Relaxed point defects in ErTaO4 (P2/c)

Each is one defect in a periodic cell, named by the atoms that it adds and removes. Nearby atoms may have rearranged, and its site needn't be the most stable one. Unless it was free, the lattice is the bulk crystal's, which may come from another functional.

Er in place of one O atom (Er17O63Ta16, charge -1), loosely relaxed in r2SCAN:
96
Lattice="0 10.8075 0 -10.1515 5.4037 0.0054 -1.1555 5.4037 10.4645" pbc="T T T"
O -1.358 3.021 0.035
O -6.447 8.457 0.009
O -1.353 8.468 0.073
O -6.431 13.858 0.062
O -8.921 4.984 0.437
O -3.89 4.981 0.461
O -3.84 10.393 0.492
O -8.993 10.352 0.567
Er -10.232 6.623 1.183
Ta -2.712 3.779 1.28
Er -5.219 6.67 1.291
Er -0.138 6.715 1.25
Ta -7.763 9.151 1.329
Ta -2.65 9.23 1.337
Er -5.206 12.084 1.318
Ta -7.751 14.628 1.321
O -6.54 5.005 2.104
O -1.534 5.029 2.052
O -6.602 10.42 2.097
O -1.449 10.414 2.168
O -1.68 2.369 2.586
O -6.626 7.872 2.618
O -9.119 8.364 2.567
O -3.964 8.454 2.589
O -9.067 13.843 2.55
O -4.026 13.862 2.576
O -1.604 7.784 2.677
O -6.675 13.225 2.671
O -4.157 5.84 3.102
O -4.125 11.193 3.071
O -9.185 11.31 3.058
O -9.107 16.57 3.076
Ta -2.994 7.056 3.916
Er -5.486 9.566 3.886
Er -10.522 9.885 3.885
Ta -7.988 12.49 3.916
Er -10.569 14.81 3.941
Ta -7.862 7.132 4.025
Ta -3.02 12.457 3.95
Er -5.501 14.97 3.95
Er -10.462 17.876 4.178
O -1.816 5.852 4.74
O -6.859 11.224 4.682
O -6.811 16.541 4.795
O -1.9 11.098 4.907
O -4.268 7.757 5.203
O -9.386 13.173 5.159
O -4.333 13.194 5.228
O -6.803 8.393 5.297
O -1.9 8.398 5.306
O -7.015 13.826 5.277
O -1.856 13.81 5.286
O -4.4 4.983 5.745
O -4.454 10.369 5.736
O -9.562 15.81 5.722
O -9.605 10.385 5.786
Ta -8.431 8.99 6.362
Er -5.833 6.663 6.547
Ta -3.249 9.176 6.522
Er -5.869 11.994 6.542
Ta -3.248 14.547 6.53
Ta -8.355 14.603 6.523
Er -0.732 6.661 6.562
Er -0.789 11.95 6.92
O -7.163 10.304 7.244
O -2.066 4.955 7.336
O -7.201 15.795 7.389
O -2.115 10.31 7.498
O -4.567 8.45 7.805
O -9.673 13.852 7.784
O -4.581 13.871 7.846
O -9.707 19.159 7.794
O -2.222 7.723 7.892
O -7.293 13.172 7.867
O -7.255 7.789 7.954
O -2.252 13.191 7.953
O -4.769 11.249 8.346
O -9.832 11.252 8.374
O -4.763 16.644 8.358
O -9.772 16.558 8.503
Ta -3.571 7.036 9.145
Er -6.154 9.547 9.056
Ta -8.607 12.444 9.124
Er -1.008 14.93 9.12
Ta -3.618 12.449 9.187
Er -11.157 14.884 9.236
Er -6.095 14.962 9.16
Ta -8.574 17.874 9.178
O -7.44 11.242 9.949
O -2.382 16.613 9.943
O -2.375 11.268 9.953
O -7.406 16.657 9.993
O -4.884 7.77 10.427
O -9.953 13.185 10.391
O -9.949 18.599 10.419
O -4.896 13.192 10.459

Er in place of one O atom (Er17O63Ta16, charge -3), loosely relaxed in r2SCAN:
96
Lattice="0 10.8075 0 -10.1515 5.4037 0.0054 -1.1555 5.4037 10.4645" pbc="T T T"
O -1.34 8.442 0.021
O -6.445 8.453 0.003
O -8.771 13.136 0.017
O -6.417 13.853 0.07
O -3.898 4.955 0.478
O -3.823 10.361 0.481
O -8.948 15.745 0.476
O -9.003 10.303 0.571
Er -10.266 6.589 1.173
Er -0.14 6.665 1.247
Ta -2.717 3.749 1.292
Er -5.221 6.663 1.334
Ta -7.759 9.114 1.349
Ta -2.651 9.174 1.31
Er -5.207 12.073 1.306
Ta -7.741 14.593 1.329
O -1.512 4.939 2.099
O -6.566 5.001 2.117
O -1.42 10.319 2.114
O -6.619 10.424 2.068
O -1.857 2.147 2.379
O -1.601 7.738 2.645
O -6.638 7.895 2.621
O -9.176 8.372 2.57
O -3.958 8.431 2.588
O -9.061 13.861 2.586
O -4.081 13.904 2.594
O -6.689 13.215 2.671
O -4.153 11.156 3.035
O -9.16 11.322 3.025
O -4.146 5.843 3.13
O -9.24 16.612 3.209
Ta -2.974 7.067 3.928
Er -5.498 9.552 3.868
Ta -7.997 12.49 3.934
Ta -3.11 12.473 3.929
Er -10.543 14.876 3.943
Er -10.449 9.952 4.008
Er -5.542 15.009 3.974
Ta -7.948 7.246 4.122
Er -0.463 12.616 4.078
O -6.815 11.249 4.648
O -1.772 5.919 4.777
O -6.823 16.595 4.786
O -1.885 11.189 4.893
O -2.041 14.01 5.035
O -4.232 7.749 5.225
O -9.389 13.209 5.157
O -6.7 8.489 5.335
O -1.898 8.463 5.27
O -4.393 13.188 5.278
O -7.025 13.832 5.287
O -4.418 10.384 5.719
O -4.426 5.014 5.755
O -9.446 10.529 5.765
O -9.586 15.754 5.805
Ta -8.478 8.876 6.279
Er -5.87 6.708 6.519
Ta -3.232 9.192 6.521
Ta -3.276 14.564 6.487
Er -5.907 11.936 6.564
Er -10.825 12.067 6.589
Ta -8.336 14.586 6.552
Er -10.801 17.352 6.916
O -2.026 4.915 7.297
O -7.189 10.39 7.339
O -7.192 15.8 7.388
O -2.08 10.311 7.48
O -4.539 8.48 7.828
O -9.658 13.8 7.801
O -2.207 7.713 7.866
O -2.234 13.149 7.863
O -7.263 13.207 7.9
O -4.549 13.902 7.883
O -9.655 19.139 7.903
O -7.218 7.784 7.963
O -4.744 11.246 8.344
O -4.758 16.66 8.337
O -9.853 11.237 8.424
O -9.739 16.505 8.54
Er -6.187 9.557 9.029
Ta -3.575 7.051 9.128
Ta -8.583 12.411 9.131
Er -11.142 20.31 9.108
Ta -3.582 12.451 9.15
Er -11.148 14.866 9.225
Er -6.091 14.969 9.157
Ta -8.566 17.873 9.176
O -2.38 5.801 9.906
O -2.367 11.253 9.948
O -7.444 11.236 10.014
O -7.351 16.658 9.985
O -4.88 7.741 10.43
O -9.93 13.137 10.411
O -2.515 8.438 10.46
O -4.877 13.149 10.46

Er in place of one O atom (Er17O63Ta16, charge +2, atomic moments summing to 0.9 μB), loosely relaxed in r2SCAN:
96
Lattice="0 10.8075 0 -10.1515 5.4037 0.0054 -1.1555 5.4037 10.4645" pbc="T T T"
O -6.471 8.465 0.014
O -1.352 2.972 0.061
O -1.349 8.437 0.05
O -6.417 13.855 0.073
O -8.922 4.985 0.455
O -3.886 4.954 0.475
O -3.844 10.393 0.501
O -9.004 10.36 0.568
Er -0.138 1.196 1.149
Er -0.149 6.733 1.222
Ta -2.704 3.757 1.275
Er -5.189 6.674 1.255
Ta -7.785 9.179 1.348
Ta -2.651 9.207 1.312
Er -5.235 12.075 1.282
Ta -7.735 14.641 1.323
O -1.541 5.018 2.032
O -6.633 10.443 2.111
O -1.452 10.378 2.145
O -6.655 5.113 2.22
O -1.648 2.309 2.637
O -6.569 7.877 2.561
O -3.962 8.486 2.603
O -9.044 13.9 2.561
O -3.985 13.851 2.599
O -1.618 7.767 2.673
O -9.07 8.455 2.713
O -6.652 13.26 2.676
O -4.163 5.849 3.102
O -4.185 11.215 3.073
O -9.221 11.377 3.07
O -9.155 16.617 3.093
Er -0.451 4.587 3.847
Ta -7.654 6.901 3.842
Ta -3.033 7.094 3.918
Er -0.445 9.389 3.924
Er -5.522 9.576 3.901
Ta -3.102 12.441 3.922
Ta -7.977 12.52 3.924
Er -5.472 14.948 3.958
Er -10.356 17.959 4.203
O -6.859 11.253 4.705
O -1.816 5.923 4.77
O -1.82 11.221 4.763
O -6.765 16.493 4.897
O -4.342 7.783 5.198
O -6.992 8.359 5.178
O -9.388 13.182 5.185
O -4.336 13.181 5.2
O -1.881 13.857 5.213
O -1.961 8.462 5.291
O -7.026 13.851 5.286
O -4.369 4.978 5.739
O -9.522 10.297 5.733
O -4.421 10.405 5.711
O -9.566 15.84 5.72
Ta -8.366 9.03 6.478
Ta -3.299 9.163 6.542
Ta -8.371 14.611 6.545
Ta -3.216 14.562 6.534
Er -5.771 6.627 6.611
Er -5.842 12.044 6.56
Er -10.872 12.089 6.599
Er -0.788 11.934 6.929
O -2.038 4.952 7.335
O -7.129 10.275 7.25
O -2.115 10.311 7.447
O -7.195 15.771 7.407
O -4.608 8.4 7.802
O -9.69 13.849 7.8
O -4.582 13.832 7.8
O -9.688 19.137 7.786
O -2.239 7.721 7.898
O -7.287 7.752 7.905
O -7.316 13.151 7.872
O -2.238 13.186 7.932
O -4.765 11.22 8.347
O -9.797 11.229 8.357
O -4.733 16.594 8.361
O -9.775 16.547 8.505
Er -6.115 9.53 9.108
Er -11.147 20.326 9.137
Ta -3.569 7.009 9.153
Er -1.024 9.468 9.235
Ta -8.615 12.448 9.159
Ta -3.606 12.439 9.166
Er -6.092 14.925 9.169
Ta -8.586 17.849 9.198
O -2.382 11.24 9.933
O -2.384 16.576 9.933
O -7.444 11.222 9.961
O -7.409 16.643 9.986
O -4.889 7.771 10.416
O -9.969 13.175 10.438
O -4.895 13.188 10.434
O -9.938 18.607 10.418

Er in place of one O atom (Er17O63Ta16, charge +4, atomic moments summing to 0.9 μB), loosely relaxed in r2SCAN:
96
Lattice="0 10.8075 0 -10.1515 5.4037 0.0054 -1.1555 5.4037 10.4645" pbc="T T T"
O -6.451 8.452 0.03
O -1.339 2.945 0.108
O -1.327 8.43 0.072
O -6.406 13.851 0.084
O -8.907 4.99 0.445
O -3.869 4.987 0.453
O -3.849 10.413 0.491
O -9.004 10.33 0.595
Er -0.133 1.215 1.192
Ta -2.696 3.795 1.246
Er -5.148 6.714 1.203
Er -0.147 6.728 1.241
Ta -7.747 9.178 1.34
Ta -2.634 9.237 1.296
Er -5.216 12.087 1.273
Ta -7.774 14.585 1.283
O -1.559 5.065 2.012
O -6.62 10.47 2.108
O -6.745 5.188 2.231
O -1.504 10.437 2.163
O -9.069 13.844 2.516
O -6.442 7.925 2.61
O -3.94 8.536 2.595
O -3.868 13.844 2.605
O -1.633 7.784 2.685
O -8.959 8.284 2.662
O -6.645 13.298 2.693
O -1.444 2.381 2.832
O -4.188 5.871 3.084
O -9.233 11.336 3.105
O -4.133 11.258 3.088
O -9.26 16.526 3.063
Ta -7.524 6.629 3.517
Er -0.572 4.578 3.827
Er -5.467 9.663 3.849
Ta -3.087 7.139 3.912
Er -0.473 9.404 3.9
Ta -2.972 12.434 3.927
Ta -7.994 12.51 3.92
Er -5.402 14.91 3.98
Er -10.046 17.974 4.366
O -6.882 11.232 4.723
O -1.871 5.941 4.758
O -1.676 11.273 4.765
O -6.672 16.508 4.846
O -4.488 7.848 5.152
O -7.948 8.027 5.174
O -9.396 13.244 5.156
O -4.225 13.203 5.175
O -2.035 8.478 5.29
O -1.734 13.794 5.346
O -7.01 13.854 5.298
O -9.604 10.316 5.7
O -4.396 10.455 5.697
O -9.493 15.98 5.723
O -4.342 4.974 5.752
Er -5.804 12.101 6.549
Ta -8.372 14.626 6.538
Er -5.784 6.583 6.646
Er -0.745 6.699 6.578
Ta -3.37 9.15 6.551
Ta -8.415 9.209 6.608
Ta -3.186 14.561 6.563
Er -0.935 11.851 6.97
O -7.07 10.324 7.254
O -2.027 4.969 7.357
O -7.201 15.791 7.406
O -2.184 10.278 7.491
O -9.743 19.1 7.708
O -4.651 8.365 7.787
O -9.706 13.849 7.763
O -4.579 13.826 7.781
O -2.26 7.708 7.914
O -7.301 7.798 7.92
O -7.32 13.177 7.868
O -2.246 13.199 7.98
O -9.715 11.165 8.28
O -4.762 11.221 8.337
O -4.723 16.569 8.361
O -9.803 16.54 8.505
Er -6.095 9.525 9.127
Ta -8.611 12.431 9.137
Er -11.158 20.329 9.148
Ta -3.563 6.98 9.17
Ta -3.607 12.421 9.185
Er -6.085 14.921 9.168
Ta -8.581 17.821 9.175
Er -11.173 14.841 9.264
O -2.381 11.222 9.944
O -7.433 11.224 9.959
O -7.419 16.635 9.988
O -2.382 16.561 9.963
O -4.887 7.796 10.403
O -9.96 13.156 10.394
O -4.889 13.218 10.417
O -9.921 18.613 10.401

Er in place of one O atom (Er17O63Ta16, charge -2, atomic moments summing to 0.8 μB), loosely relaxed in r2SCAN:
96
Lattice="0 10.8075 0 -10.1515 5.4037 0.0054 -1.1555 5.4037 10.4645" pbc="T T T"
O -1.361 3.025 0.002
O -6.445 8.45 0.014
O -1.34 8.44 0.021
O -6.416 13.847 0.063
O -3.892 4.956 0.477
O -3.829 10.364 0.487
O -8.945 15.754 0.471
O -8.995 10.316 0.568
Er -10.269 6.592 1.17
Er -0.14 6.679 1.239
Ta -2.711 3.751 1.29
Er -5.215 6.662 1.321
Ta -7.761 9.124 1.349
Ta -2.649 9.176 1.309
Er -5.2 12.069 1.313
Ta -7.738 14.601 1.322
O -1.507 4.948 2.091
O -6.563 5.007 2.112
O -1.424 10.325 2.118
O -6.61 10.418 2.077
O -1.821 2.161 2.411
O -1.604 7.743 2.646
O -6.636 7.886 2.63
O -9.169 8.374 2.571
O -3.963 8.439 2.587
O -9.054 13.871 2.581
O -4.059 13.891 2.596
O -6.676 13.223 2.668
O -9.15 11.333 3.02
O -4.146 5.843 3.125
O -4.15 11.169 3.057
O -9.219 16.616 3.192
Ta -2.985 7.075 3.926
Er -5.499 9.554 3.877
Ta -7.984 12.504 3.927
Ta -3.084 12.468 3.935
Er -10.549 14.872 3.941
Er -10.456 9.987 3.984
Er -5.526 15.002 3.963
Ta -7.935 7.2 4.077
Er -10.575 18.037 4.111
O -6.83 11.243 4.656
O -1.781 5.927 4.776
O -6.823 16.578 4.778
O -1.867 11.194 4.894
O -2 13.998 5.068
O -4.254 7.756 5.222
O -9.387 13.202 5.155
O -6.753 8.456 5.322
O -1.911 8.468 5.271
O -4.374 13.191 5.261
O -7.014 13.829 5.288
O -4.425 10.382 5.724
O -4.421 5.007 5.753
O -9.489 10.509 5.796
O -9.582 15.755 5.796
Ta -8.464 8.922 6.322
Er -5.868 6.69 6.523
Ta -3.247 9.183 6.529
Ta -3.271 14.567 6.499
Er -5.896 11.951 6.556
Er -10.841 12.081 6.594
Ta -8.336 14.581 6.55
Er -10.831 17.323 6.919
O -2.039 4.925 7.309
O -7.182 10.354 7.304
O -7.194 15.795 7.389
O -2.084 10.305 7.482
O -4.555 8.467 7.825
O -9.663 13.808 7.803
O -2.22 7.715 7.872
O -2.239 13.149 7.863
O -7.271 13.193 7.897
O -4.556 13.894 7.871
O -9.675 19.135 7.869
O -7.232 7.785 7.963
O -4.751 11.244 8.342
O -4.767 16.652 8.341
O -9.851 11.239 8.421
O -9.74 16.517 8.536
Er -6.172 9.555 9.04
Ta -3.582 7.041 9.132
Ta -8.594 12.418 9.138
Er -11.147 20.315 9.112
Ta -3.586 12.447 9.151
Er -11.153 14.863 9.234
Er -6.089 14.958 9.159
Ta -8.558 17.868 9.185
O -2.366 11.252 9.943
O -2.385 16.604 9.91
O -7.442 11.233 9.996
O -7.368 16.651 9.989
O -4.882 7.744 10.433
O -9.936 13.147 10.415
O -4.878 13.154 10.455
O -9.927 18.555 10.463

Er in place of one Ta atom (Er17O64Ta15, charge -1, atomic moments summing to 0.9 μB), loosely relaxed in r2SCAN:
96
Lattice="0 10.8075 0 -10.1515 5.4037 0.0054 -1.1555 5.4037 10.4645" pbc="T T T"
O -1.372 3.066 0.019
O -1.351 8.462 0.026
O -6.429 13.809 0.095
O -9.039 10.604 0.305
O -8.934 5.008 0.498
O -3.901 4.978 0.517
O -3.873 10.387 0.512
Ta -2.69 3.787 1.301
Er -10.247 6.697 1.332
Er -5.265 6.696 1.293
Er -0.171 6.702 1.256
Ta -2.673 9.192 1.317
Er -7.756 9.28 1.312
Ta -7.757 14.609 1.313
Er -5.19 12.106 1.362
O -6.578 5.005 2.127
O -1.491 4.984 2.107
O -1.462 10.382 2.102
O -6.467 10.6 2.316
O -9.086 13.81 2.533
O -1.658 2.37 2.627
O -9.167 8.324 2.649
O -3.99 8.47 2.601
O -4.012 13.865 2.593
O -1.637 7.78 2.654
O -6.69 13.241 2.704
O -6.648 7.79 2.767
O -9.168 11.175 3.023
O -4.156 5.849 3.116
O -4.071 11.223 3.132
O -9.176 16.57 3.117
Ta -2.963 7.039 3.924
Ta -8.049 7.051 3.916
Er -10.566 9.514 3.902
Ta -8.018 12.402 3.888
Ta -2.944 12.458 3.932
Er -10.563 14.936 3.91
Er -5.522 14.975 3.933
Er -5.492 9.524 3.955
O -1.767 5.838 4.718
O -1.742 11.253 4.717
O -6.879 11.211 4.779
O -6.877 16.617 4.766
O -9.357 13.133 5.131
O -9.358 7.734 5.241
O -4.283 7.739 5.225
O -4.286 13.163 5.212
O -6.993 8.417 5.335
O -1.918 8.453 5.259
O -6.988 13.826 5.27
O -1.911 13.862 5.27
O -9.501 10.361 5.699
O -9.527 15.749 5.732
O -4.447 15.78 5.746
O -4.438 10.371 5.751
Ta -3.259 9.149 6.542
Er -10.848 12.061 6.538
Ta -8.317 14.561 6.524
Ta -3.259 14.571 6.542
Er -10.871 17.469 6.537
Er -5.821 6.657 6.55
Ta -8.351 9.156 6.562
Er -5.797 12.064 6.55
O -2.072 4.973 7.337
O -2.081 10.373 7.332
O -7.14 10.342 7.355
O -7.166 15.763 7.387
O -4.599 8.453 7.825
O -7.312 13.135 7.843
O -9.675 13.823 7.754
O -4.606 13.862 7.814
O -9.681 19.233 7.817
O -2.235 7.74 7.859
O -2.233 13.164 7.871
O -7.314 7.728 7.959
O -9.791 11.214 8.323
O -9.791 16.619 8.308
O -4.775 11.253 8.366
O -4.749 16.645 8.367
Er -1.026 9.526 9.129
Ta -3.555 7.041 9.16
Er -6.108 9.531 9.179
Ta -8.62 12.455 9.172
Ta -3.574 12.458 9.152
Er -6.104 14.918 9.186
Ta -8.654 17.807 9.203
Er -11.148 20.381 9.156
O -2.36 5.851 9.967
O -7.492 11.167 9.97
O -2.447 11.224 9.952
O -7.5 16.58 10.065
O -10.022 13.195 10.321
O -4.882 7.78 10.429
O -7.501 13.727 10.439
O -9.982 18.651 10.384
O -4.86 13.176 10.457

Ta in place of one O atom (Er16O63Ta17, charge +1), loosely relaxed in r2SCAN:
96
Lattice="0 10.8075 0 -10.1515 5.4037 0.0054 -1.1555 5.4037 10.4645" pbc="T T T"
O -6.462 8.465 0.014
O -1.352 3.003 0.083
O -1.352 8.457 0.081
O -6.42 13.861 0.053
O -8.911 4.986 0.457
O -3.883 4.972 0.457
O -3.845 10.398 0.506
O -8.998 10.348 0.571
Er -10.232 6.63 1.218
Ta -2.709 3.79 1.285
Er -5.194 6.67 1.265
Er -0.143 6.72 1.262
Ta -7.781 9.15 1.339
Ta -2.648 9.226 1.335
Er -5.216 12.074 1.31
Ta -7.738 14.612 1.313
O -1.555 5.062 2.035
O -6.607 10.404 2.103
O -6.604 5.048 2.17
O -1.477 10.439 2.167
O -9.066 13.85 2.542
O -6.592 7.847 2.573
O -3.977 8.474 2.592
O -4.003 13.822 2.564
O -1.619 7.799 2.689
O -9.087 8.342 2.66
O -6.677 13.224 2.67
O -1.615 2.447 2.755
O -4.16 5.839 3.1
O -4.152 11.216 3.106
O -9.197 11.302 3.076
O -9.109 16.553 3.06
Er -0.47 4.454 3.859
Ta -7.734 6.938 3.868
Ta -3.015 7.078 3.92
Er -5.509 9.573 3.904
Ta -8.009 12.486 3.919
Er -10.576 14.848 3.935
Ta -3.044 12.457 3.955
Er -5.476 14.94 3.951
Ta -10.36 17.856 4.144
O -6.857 11.241 4.707
O -1.847 5.879 4.773
O -1.788 11.207 4.815
O -6.783 16.505 4.867
O -4.34 7.779 5.188
O -7.017 8.359 5.202
O -9.393 13.198 5.168
O -4.334 13.2 5.191
O -1.951 8.443 5.301
O -1.836 13.747 5.295
O -7.02 13.841 5.286
O -9.539 10.363 5.73
O -4.428 10.399 5.725
O -9.519 15.879 5.686
O -4.383 4.963 5.751
Ta -8.407 9.069 6.453
Ta -3.291 9.16 6.55
Er -5.846 12.051 6.545
Ta -3.214 14.544 6.544
Ta -8.36 14.629 6.526
Er -5.766 6.629 6.599
Er -0.73 6.687 6.563
Er -0.829 12 6.866
O -2.046 4.958 7.335
O -7.181 10.294 7.258
O -2.132 10.325 7.443
O -7.177 15.776 7.402
O -4.609 8.412 7.806
O -4.591 13.839 7.803
O -9.683 13.868 7.775
O -9.698 19.174 7.771
O -7.3 7.75 7.883
O -2.234 7.734 7.91
O -7.309 13.161 7.864
O -2.254 13.221 7.975
O -9.812 11.246 8.348
O -4.778 11.236 8.345
O -4.73 16.614 8.372
O -9.769 16.561 8.463
Er -6.128 9.532 9.099
Ta -8.613 12.451 9.135
Er -11.156 20.342 9.15
Ta -3.558 7.02 9.174
Er -1.019 9.498 9.216
Ta -3.614 12.44 9.183
Er -6.088 14.942 9.174
Ta -8.59 17.839 9.177
O -7.44 11.238 9.947
O -2.377 11.255 9.943
O -2.373 16.603 9.963
O -7.405 16.653 9.989
O -4.888 7.78 10.419
O -9.962 13.189 10.404
O -4.897 13.199 10.442
O -9.943 18.594 10.406

Ta in place of one O atom (Er16O63Ta17, charge +3, atomic moments summing to 1.5 μB), loosely relaxed in r2SCAN:
96
Lattice="0 10.8075 0 -10.1515 5.4037 0.0054 -1.1555 5.4037 10.4645" pbc="T T T"
O -6.475 8.483 0.027
O -1.352 2.971 0.083
O -1.352 8.434 0.064
O -6.415 13.88 0.09
O -8.929 4.982 0.446
O -3.886 4.972 0.487
O -3.864 10.396 0.503
O -9.012 10.334 0.59
Er -0.151 1.2 1.132
Er -0.143 6.718 1.244
Ta -2.693 3.792 1.269
Er -5.183 6.707 1.251
Ta -2.671 9.203 1.31
Er -5.236 12.066 1.285
Ta -7.757 14.63 1.31
Ta -7.784 9.157 1.36
O -1.534 5.024 2.051
O -6.639 10.433 2.12
O -1.508 10.405 2.143
O -6.796 5.191 2.302
O -9.058 13.859 2.528
O -6.549 7.875 2.575
O -3.976 8.483 2.606
O -3.896 13.821 2.616
O -1.636 7.762 2.676
O -9.059 8.33 2.735
O -6.641 13.287 2.69
O -1.508 2.337 2.771
O -9.268 16.561 3.036
O -4.189 5.841 3.095
O -4.178 11.213 3.104
O -9.205 11.337 3.093
Ta -7.661 6.758 3.707
Er -0.453 4.494 3.867
Ta -3.044 7.078 3.924
Er -0.468 9.372 3.898
Er -5.547 9.561 3.917
Ta -3.063 12.416 3.928
Ta -7.982 12.508 3.923
Er -5.455 14.941 3.974
Ta -10.275 17.869 4.2
O -1.712 11.219 4.741
O -6.857 11.255 4.73
O -1.838 5.888 4.762
O -6.747 16.498 4.897
O -7.182 8.317 5.142
O -4.383 7.791 5.188
O -9.388 13.22 5.159
O -4.285 13.185 5.184
O -1.983 8.45 5.285
O -1.783 13.733 5.287
O -7.015 13.855 5.303
O -9.511 15.94 5.643
O -4.355 4.955 5.748
O -9.514 10.322 5.729
O -4.406 10.422 5.708
Ta -8.313 9.125 6.507
Ta -3.308 9.16 6.549
Ta -3.189 14.545 6.544
Ta -8.376 14.652 6.523
Er -5.776 6.628 6.614
Er -10.875 12.096 6.578
Er -5.823 12.089 6.562
Er -0.831 11.962 6.894
O -2.022 4.952 7.32
O -7.148 10.34 7.299
O -2.13 10.326 7.433
O -7.208 15.8 7.407
O -9.673 19.147 7.732
O -4.618 8.414 7.808
O -4.57 13.839 7.788
O -9.69 13.883 7.763
O -2.245 7.729 7.9
O -7.274 7.789 7.906
O -7.313 13.183 7.877
O -2.231 13.206 7.966
O -9.788 11.244 8.341
O -4.776 11.238 8.354
O -4.742 16.604 8.36
O -9.779 16.563 8.481
Er -6.103 9.538 9.136
Ta -8.608 12.457 9.149
Er -11.147 20.329 9.129
Ta -3.579 7.016 9.154
Er -1.021 9.481 9.225
Ta -3.601 12.441 9.181
Er -6.099 14.941 9.163
Ta -8.591 17.852 9.175
O -2.393 11.226 9.947
O -2.393 16.576 9.918
O -7.455 11.235 9.987
O -7.414 16.663 9.983
O -4.894 7.785 10.423
O -9.97 13.176 10.421
O -4.906 13.198 10.427
O -9.933 18.607 10.404

Ta in place of one O atom (Er16O63Ta17, charge +5), loosely relaxed in r2SCAN:
96
Lattice="0 10.8075 0 -10.1515 5.4037 0.0054 -1.1555 5.4037 10.4645" pbc="T T T"
O -1.345 3.017 0.022
O -6.413 8.487 0.031
O -3.639 7.878 0.058
O -1.272 8.477 0.117
O -6.405 13.917 0.126
O -8.943 4.972 0.466
O -3.857 5.018 0.508
O -8.954 10.32 0.542
O -3.728 10.446 0.58
Er -10.222 6.72 0.799
Er -5.151 6.773 1.229
Ta -2.68 3.814 1.258
Ta -7.736 9.133 1.307
Er -10.255 12.031 1.281
Er -5.233 12.082 1.299
Ta -7.776 14.598 1.327
Ta -2.549 9.246 1.354
O -1.49 4.958 2.099
O -6.627 10.41 2.126
O -1.061 10.463 2.336
O -7.015 5.236 2.412
O -9.096 7.977 2.469
O -9.059 13.742 2.529
O -6.548 7.866 2.615
O -3.894 8.542 2.629
O -1.539 2.304 2.742
O -1.658 7.699 2.652
O -6.633 13.261 2.695
O -3.888 13.885 2.656
O -4.278 5.865 3.078
O -9.179 11.157 3.12
O -4.158 11.253 3.13
Ta -10.434 17.327 3.695
Ta -7.702 6.848 3.785
Ta -3.1 7.029 3.936
Er -5.489 9.565 3.93
Ta -7.95 12.366 3.908
Er -0.51 4.321 3.965
Ta -3.189 12.55 4.004
Er -10.588 14.352 4.003
Er -5.552 14.969 3.982
O -1.828 5.865 4.718
O -6.833 11.175 4.784
O -1.78 11.313 4.779
O -6.863 16.488 4.937
O -9.56 7.575 4.999
O -4.406 7.817 5.18
O -7.166 8.332 5.173
O -9.348 13.006 5.173
O -4.456 13.244 5.215
O -2.003 8.37 5.328
O -7.056 13.822 5.262
O -2.027 13.863 5.289
O -9.568 15.747 5.426
O -4.409 5.048 5.712
O -4.383 10.45 5.725
O -9.557 10.283 5.763
Ta -8.347 14.649 6.479
Er -0.743 6.65 6.595
Er -5.808 6.67 6.605
Ta -8.299 9.171 6.553
Ta -3.29 9.184 6.568
Er -5.814 12.08 6.597
Ta -3.287 14.65 6.587
Er -0.799 12.075 6.743
O -2.061 4.991 7.362
O -7.187 10.4 7.376
O -2.094 10.387 7.364
O -7.24 15.814 7.413
O -9.673 13.865 7.679
O -9.666 19.177 7.74
O -4.621 8.454 7.82
O -4.583 13.875 7.849
O -7.276 7.82 7.925
O -2.24 7.775 7.919
O -7.274 13.22 7.855
O -2.218 13.207 7.957
O -4.772 16.636 8.342
O -9.782 11.229 8.357
O -4.761 11.28 8.406
O -9.765 16.6 8.354
Ta -3.618 7.064 9.128
Ta -8.556 12.445 9.074
Er -11.14 14.949 9.128
Er -11.135 20.297 9.112
Er -6.106 9.567 9.179
Ta -3.556 12.466 9.202
Er -6.071 14.987 9.176
Ta -8.597 17.836 9.161
O -2.456 16.563 9.876
O -2.369 11.237 9.965
O -7.439 11.267 10.022
O -7.4 16.677 9.998
O -9.908 13.257 10.252
O -4.894 7.808 10.44
O -9.91 18.58 10.41
